Relaxed surfaces of NaMoSSe (P-1)

Miller indices refer to the conventional cell with roughly a = 6.8 Å, b = 7.1 Å, c = 7.3 Å, alpha = 75.4°, beta = 76.2°, gamma = 60.6°. A slab's termination, or an adsorbate's site, needn't be the most stable one. Unless it was free, the lattice is the bulk crystal's, which may come from another functional.

A (01-1) slab (12 Mo, 12 Na, 12 S and 12 Se atoms), relaxed in r2SCAN+rVV10 with the first 18 atoms held:
48
Lattice="6.8414 0 0 1.6205 10.116 0 0 0 27.6209" pbc="T T F"
Na 3.407 3.454 11.677
Na 6.828 3.454 11.677
S 1.719 5.407 12.315
S 5.061 5.694 12.287
Mo 3.174 7.18 12.939
Mo 7.008 7.08 13
Se 5.129 9.001 13.013
Se 1.601 9.18 13.001
Na 1.722 1.233 13.81
Na 5.143 1.233 13.81
Se 3.463 3.402 14.62
Se 6.777 3.582 14.608
Mo 4.897 5.503 14.62
Mo 1.891 5.402 14.682
S 6.845 6.889 15.334
S 3.345 7.175 15.306
Na 1.657 9.129 15.944
Na 5.078 9.129 15.944
Na 7.002 8.323 7.444
S 6.822 0.297 8.034
S 5.036 10.025 8.061
Se 3.385 3.583 8.596
Se 6.846 3.41 8.763
Mo 1.922 1.571 8.907
Mo 4.886 1.614 8.868
Na 1.695 5.684 9.541
Na 5.064 5.743 9.495
Se 6.835 7.867 10.283
Se 3.299 8.048 10.31
Mo 5.252 9.855 10.433
Mo 8.27 9.979 10.37
S 1.743 1.192 11.147
S 5.085 1.471 11.16
S 5.196 0.994 16.462
S 1.697 1.275 16.474
Mo 3.634 2.602 17.25
Mo 6.644 2.726 17.186
Se 1.755 4.548 17.318
Se 5.063 4.705 17.32
Na 3.427 6.914 18.073
Na 6.764 6.854 18.146
Mo 1.512 0.905 18.716
Mo 5.395 0.842 18.754
Se 5.058 9.188 18.86
Se 1.683 8.991 19.016
S 3.499 2.175 19.587
S 6.813 2.562 19.561
Na 1.987 4.226 20.136

A (01-1) slab (24 Mo, 24 Na, 24 S and 24 Se atoms), relaxed in r2SCAN+rVV10:
96
Lattice="6.8414 0 0 3.241 20.232 0 0 0 27.6209" pbc="T T F"
Na 8.468 18.396 7.439
Na 4.833 18.429 7.503
S 6.802 0.307 7.975
S 6.679 20.219 7.98
S 8.418 10.25 8.126
S 5.051 9.913 8.158
Se 3.384 3.618 8.602
Se 4.995 13.605 8.587
Se 6.849 3.412 8.707
Se 8.462 13.446 8.744
Mo 4.895 1.651 8.823
Mo 1.915 1.598 8.862
Mo 3.524 11.58 8.949
Mo 6.516 11.629 8.909
Na 1.659 5.924 9.243
Na 5.054 6.012 9.275
Na 3.28 15.665 9.524
Na 6.743 15.664 9.507
Se 8.453 17.961 10.231
Se 4.927 18.13 10.271
Mo 9.888 20.078 10.323
Se 6.838 7.896 10.402
Se 3.292 8.071 10.406
Mo 6.878 19.961 10.374
Mo 5.244 9.861 10.524
Mo 8.273 9.988 10.458
S 1.743 1.177 11.091
S 5.088 1.459 11.107
S 3.357 11.33 11.217
S 6.704 11.607 11.219
Na 3.422 3.551 11.575
Na 6.781 3.576 11.589
Na 5.012 13.561 11.613
Na 8.452 13.541 11.67
S 5.056 5.75 12.246
S 1.719 5.466 12.257
S 3.339 15.504 12.329
S 6.68 15.795 12.297
Mo 4.789 17.286 12.93
Mo 6.999 7.088 13.027
Mo 3.177 7.196 12.978
Mo 8.631 17.187 12.992
Se 6.751 19.088 12.96
Se 3.22 19.279 12.956
Se 5.128 9.006 13.115
Se 1.6 9.18 13.112
Na 5.142 1.246 13.773
Na 1.696 1.283 13.76
Na 6.764 11.337 13.848
Na 3.369 11.3 13.861
Se 3.464 3.403 14.509
Se 6.778 3.577 14.506
Mo 1.887 5.387 14.643
Mo 4.906 5.494 14.594
Mo 6.515 15.628 14.628
Se 5.085 13.536 14.665
Se 8.396 13.727 14.661
Mo 3.516 15.529 14.691
S 8.467 17.02 15.324
S 4.966 17.311 15.292
S 6.85 6.832 15.375
S 3.345 7.117 15.364
Na 1.642 9.032 16.045
Na 5.124 9.007 16.032
Na 3.293 19.254 16.008
Na 6.694 19.274 15.951
S 5.202 0.976 16.402
S 1.708 1.253 16.404
S 6.818 11.124 16.514
S 3.322 11.406 16.53
Mo 6.662 2.722 17.097
Mo 3.633 2.595 17.163
Se 1.773 4.511 17.215
Se 5.068 4.687 17.219
Mo 8.269 12.854 17.247
Mo 5.259 12.737 17.298
Se 3.378 14.685 17.35
Se 6.693 14.854 17.39
Na 5.025 17.15 18.097
Na 8.404 17.151 18.114
Na 6.852 6.571 18.346
Na 3.406 6.658 18.378
Mo 1.541 1.003 18.671
Mo 5.39 0.953 18.712
Mo 7.011 10.931 18.798
Mo 3.15 10.984 18.759
Se 5.057 9.171 18.914
Se 6.685 19.368 18.876
Se 1.681 8.965 19.018
Se 3.31 19.21 19.034
S 3.487 2.333 19.495
S 6.854 2.669 19.463
S 5.104 12.276 19.646
S 8.467 12.596 19.641
Na 3.472 14.385 20.117
Na 6.679 14.419 20.182

A (01-1) slab (12 Mo, 12 Na, 12 S and 12 Se atoms), relaxed in r2SCAN+rVV10 with the first 16 atoms held:
48
Lattice="6.8414 0 0 1.6205 10.116 0 0 0 27.0105" pbc="T T F"
Na 3.407 3.454 11.677
Na 6.828 3.454 11.677
S 1.719 5.407 12.315
S 5.061 5.694 12.287
Mo 3.174 7.18 12.939
Mo 7.008 7.08 13
Se 5.129 9.001 13.013
Se 1.601 9.18 13.001
Na 1.722 1.233 13.81
Na 5.143 1.233 13.81
Se 3.463 3.402 14.62
Se 6.777 3.582 14.608
Mo 4.897 5.503 14.62
Mo 1.891 5.402 14.682
S 6.845 6.889 15.334
S 3.345 7.175 15.306
Na 6.849 8.281 7.427
Na 3.207 8.321 7.49
S 6.799 0.319 8.005
S 5.059 10.102 8.017
Se 3.378 3.622 8.62
Se 6.844 3.418 8.755
Mo 1.914 1.597 8.893
Mo 4.89 1.652 8.856
Na 5.106 5.694 9.547
Na 1.661 5.667 9.578
Se 6.834 7.881 10.257
Se 3.305 8.049 10.292
Mo 5.253 9.86 10.412
Mo 8.269 9.982 10.356
S 1.741 1.187 11.13
S 5.086 1.466 11.143
Na 1.664 9.086 16.105
Na 5.095 9.07 16.094
S 5.191 1.012 16.467
S 1.707 1.282 16.467
Mo 3.619 2.628 17.239
Mo 6.67 2.751 17.175
Se 1.767 4.589 17.283
Se 5.068 4.74 17.288
Na 6.823 6.777 18.397
Na 3.413 6.772 18.565
Mo 1.556 1.058 18.737
Mo 5.375 1.002 18.777
Se 1.694 9.144 19.025
Se 5.064 9.288 18.961
S 6.857 2.699 19.544
S 3.484 2.372 19.581

A (010) slab (8 Mo, 8 Na, 8 S and 8 Se atoms), relaxed in r2SCAN+rVV10 with the first 12 atoms held:
32
Lattice="6.8414 0 0 -1.7495 7.0999 0 0 0 26.9791" pbc="T T F"
S 1.753 4.451 11.308
Mo -0.194 2.914 11.571
Mo 3.64 2.87 11.68
Se 1.685 1.371 12.715
Se 5.213 1.235 12.833
Na 1.722 6.115 13.49
Na 5.143 6.115 13.49
Se -0.019 3.894 14.146
Se 3.509 3.758 14.264
Mo 1.553 2.259 15.299
Mo 5.388 2.216 15.408
S 3.441 0.679 15.671
Na -1.516 6.899 7.391
Se 3.387 4.803 7.923
Se 0.017 4.637 8.105
Mo 1.936 3.346 9.337
Mo 4.895 3.366 9.282
S -0.026 1.746 9.473
S 3.448 1.536 9.703
Na 0.036 6.591 10.336
Na 3.398 6.638 10.298
S 5.097 4.682 11.172
S 0.099 0.449 15.786
Na -0.022 5.59 16.724
Na 3.531 5.57 16.653
S 1.736 3.609 17.309
S 5.229 3.362 17.492
Mo 3.266 1.787 17.639
Mo 0.286 1.749 17.686
Se 5.173 0.464 18.837
Se 1.798 0.372 19.097
Na 1.918 5.341 19.62

A (001) slab (8 Mo, 8 Na, 8 S and 8 Se atoms), relaxed in r2SCAN+rVV10 with the first 12 atoms held:
32
Lattice="6.8414 0 0 -3.37 6.1589 0 0 0 28.837" pbc="T T F"
Se 3.434 6.154 12.216
Se 3.491 0.133 12.332
S 1.719 3.023 12.427
S -1.623 3.249 12.605
Na 1.749 1.136 14.418
Na 5.17 1.136 14.418
Na 0.064 4.215 14.418
Na 3.485 4.215 14.418
S 1.752 5.182 16.232
S -1.59 5.407 16.41
Se 0.008 2.139 16.505
Se 3.536 2.277 16.621
Na -0.134 6.105 7.723
Na 1.991 3.074 7.757
S -0.025 3.989 9.206
S 3.528 4.312 9.426
Se 5.102 1.016 9.479
Se 1.773 1.139 9.676
Mo -0.177 2.39 10.928
Mo 3.67 2.523 10.95
Mo 1.544 4.777 10.861
Mo -1.445 4.89 10.899
Mo 1.57 3.539 17.944
Mo 3.294 5.916 17.888
Mo 0.298 6.032 17.914
Mo -1.397 3.665 17.976
Se 1.666 1.098 19.175
Se 5.254 1.308 19.316
S 3.491 4.13 19.397
S 0.14 4.411 19.652
Na 3.238 2.068 21.074
Na 2.186 5.521 21.152

A (02-1) slab (16 Mo, 16 Na, 16 S and 16 Se atoms), relaxed in r2SCAN+rVV10 with the first 16 atoms held:
64
Lattice="6.8414 0 0 -0.129 16.3571 0 0 0 25.8074" pbc="T T F"
Mo 6.647 1.158 12.572
Mo 3.64 1.078 12.657
Se 5.129 10.707 12.747
Se 1.601 10.877 12.688
S 5.095 2.952 12.797
S 1.753 2.683 12.899
Na -0.014 5.004 12.904
Na 3.407 5.004 12.904
S 5.061 7.325 12.909
Na -0.078 13.183 12.904
Na 3.342 13.183 12.904
S 1.719 7.056 13.01
Se 5.084 15.488 13.12
Se 1.556 15.658 13.061
Mo 0.167 8.85 13.236
Mo 3.174 8.931 13.15
Se 5.002 14.136 7.21
Na 0.013 8.555 7.538
Se 1.629 13.994 7.468
Na 3.211 8.601 7.575
S 5.061 10.484 7.643
S 1.582 10.809 7.55
Na 3.269 16.259 7.64
Na -0.059 16.222 7.661
Mo 6.511 12.305 8.029
Mo 3.543 12.269 8.079
Se 3.388 4.258 9.806
Mo 1.426 10.977 9.943
Se 0.012 4.112 10.026
Mo 5.251 10.868 10.025
S 6.812 0.873 10.174
Na 1.666 6.532 10.231
Na 5.115 6.548 10.202
S 3.436 0.571 10.278
S 3.364 12.461 10.344
S 6.696 12.734 10.285
Na 1.597 14.813 10.319
Na 5.027 14.85 10.282
Se -0.008 8.91 10.388
Se 3.302 9.078 10.369
Mo 1.927 2.397 10.646
Mo 4.899 2.427 10.579
Mo 4.898 7.65 15.148
Mo 1.923 7.609 15.22
Se 3.505 1.085 15.319
Se 6.797 1.216 15.266
S 3.377 9.485 15.447
S 0.011 9.181 15.572
S -0.055 13.758 15.648
S 3.31 14.013 15.562
Na 1.71 3.419 15.843
Se -0.037 5.929 15.779
Mo 1.449 15.648 15.757
Mo 5.21 15.558 15.841
Se 3.446 5.771 15.935
Na 1.665 11.558 16.115
Na 5.16 3.358 16.375
Na 5.159 11.456 16.393
Mo 0.053 14.637 17.813
Mo 3.152 14.683 17.757
S 1.707 0.1 17.999
S 5.047 16.238 18.093
Se 1.657 12.892 18.664
Se 5.004 13.085 18.676
